Relaxed structures: Si0.125Ge0.875/Si0.84375Ge0.15625 on Si(001)

Each layer is strained to the substrate's lattice, and an alloy is one quasirandom cell.

A superlattice of the two layers (Ge49Si47), relaxed in r2SCAN:
96
Lattice="7.682 0 0 0 7.682 0 0 0 33.7258" pbc="T T T"
Si 0.031 0.028 0.743
Ge 0.001 3.812 0.722
Ge 3.84 3.841 0.676
Ge 3.808 7.681 0.709
Si 1.904 0.008 2.136
Ge 5.779 0.007 2.126
Ge 1.933 3.834 2.154
Ge 5.749 3.833 2.153
Ge 1.948 1.889 3.587
Ge 5.732 1.913 3.609
Ge 1.919 5.793 3.559
Ge 5.762 5.767 3.581
Ge 0.004 1.917 5.024
Si 3.835 1.913 5.026
Ge 0.004 5.764 5.029
Ge 3.836 5.768 5.023
Ge 3.837 3.814 6.449
Ge 0 0.005 6.482
Ge 3.84 0.027 6.454
Ge 0.004 3.835 6.477
Ge 1.929 0.008 7.92
Ge 5.753 0.009 7.919
Ge 1.925 3.832 7.926
Ge 5.757 3.833 7.925
Ge 1.944 1.916 9.391
Ge 5.739 1.913 9.395
Ge 1.921 5.765 9.362
Ge 5.762 5.769 9.366
Ge 0.004 1.888 10.831
Si 3.839 1.914 10.808
Ge 0.004 5.795 10.831
Ge 3.839 5.765 10.811
Ge 3.815 0.028 12.245
Ge 0 3.838 12.247
Ge 3.841 3.811 12.224
Si 0.023 0.006 12.272
Si 1.901 0.009 13.659
Ge 5.78 0.008 13.669
Ge 1.924 3.834 13.687
Ge 5.757 3.832 13.688
Ge 1.936 1.886 15.116
Ge 1.917 5.797 15.087
Ge 5.764 5.764 15.121
Ge 5.743 1.917 15.15
Si 3.829 1.929 16.544
Ge 0.009 1.912 16.582
Ge 0.01 5.77 16.574
Ge 3.83 5.753 16.552
Si 3.81 3.811 17.925
Ge 3.84 0.032 17.971
Si 0.031 3.842 17.961
Si 0.002 7.681 17.995
Si 1.93 3.833 19.328
Ge 5.752 3.835 19.317
Si 1.903 0.006 19.358
Si 5.779 0.007 19.356
Si 1.919 1.925 20.711
Si 5.764 1.905 20.728
Si 1.945 5.756 20.686
Si 5.737 5.778 20.703
Si 0.003 1.922 22.076
Si 3.838 1.918 22.072
Ge 0.003 5.76 22.077
Si 3.838 5.764 22.076
Si 3.838 0.005 23.438
Si 3.841 3.836 23.433
Si 0.003 0.028 23.457
Si 0 3.813 23.452
Si 1.924 0.012 24.803
Si 5.758 0.012 24.804
Si 1.92 3.83 24.797
Si 5.762 3.83 24.798
Si 1.916 5.762 26.129
Si 5.766 5.758 26.133
Si 1.921 1.922 26.176
Si 5.762 1.925 26.18
Si 0.003 1.919 27.545
Si 3.838 1.943 27.527
Ge 3.838 5.738 27.523
Ge 0.003 5.764 27.543
Si 0.001 0.025 28.936
Ge 3.842 0.029 28.935
Si 0.022 3.816 28.919
Si 3.819 3.814 28.921
Si 1.898 0.01 30.309
Si 5.785 0.011 30.312
Si 1.919 3.829 30.295
Ge 5.764 3.83 30.307
Si 1.935 5.762 31.639
Si 1.91 1.919 31.673
Si 5.773 1.891 31.705
Si 5.747 5.792 31.671
Si 3.833 1.909 33.019
Si 3.832 5.772 33.012
Si 0.01 1.892 33.056
Ge 0.009 5.792 33.051
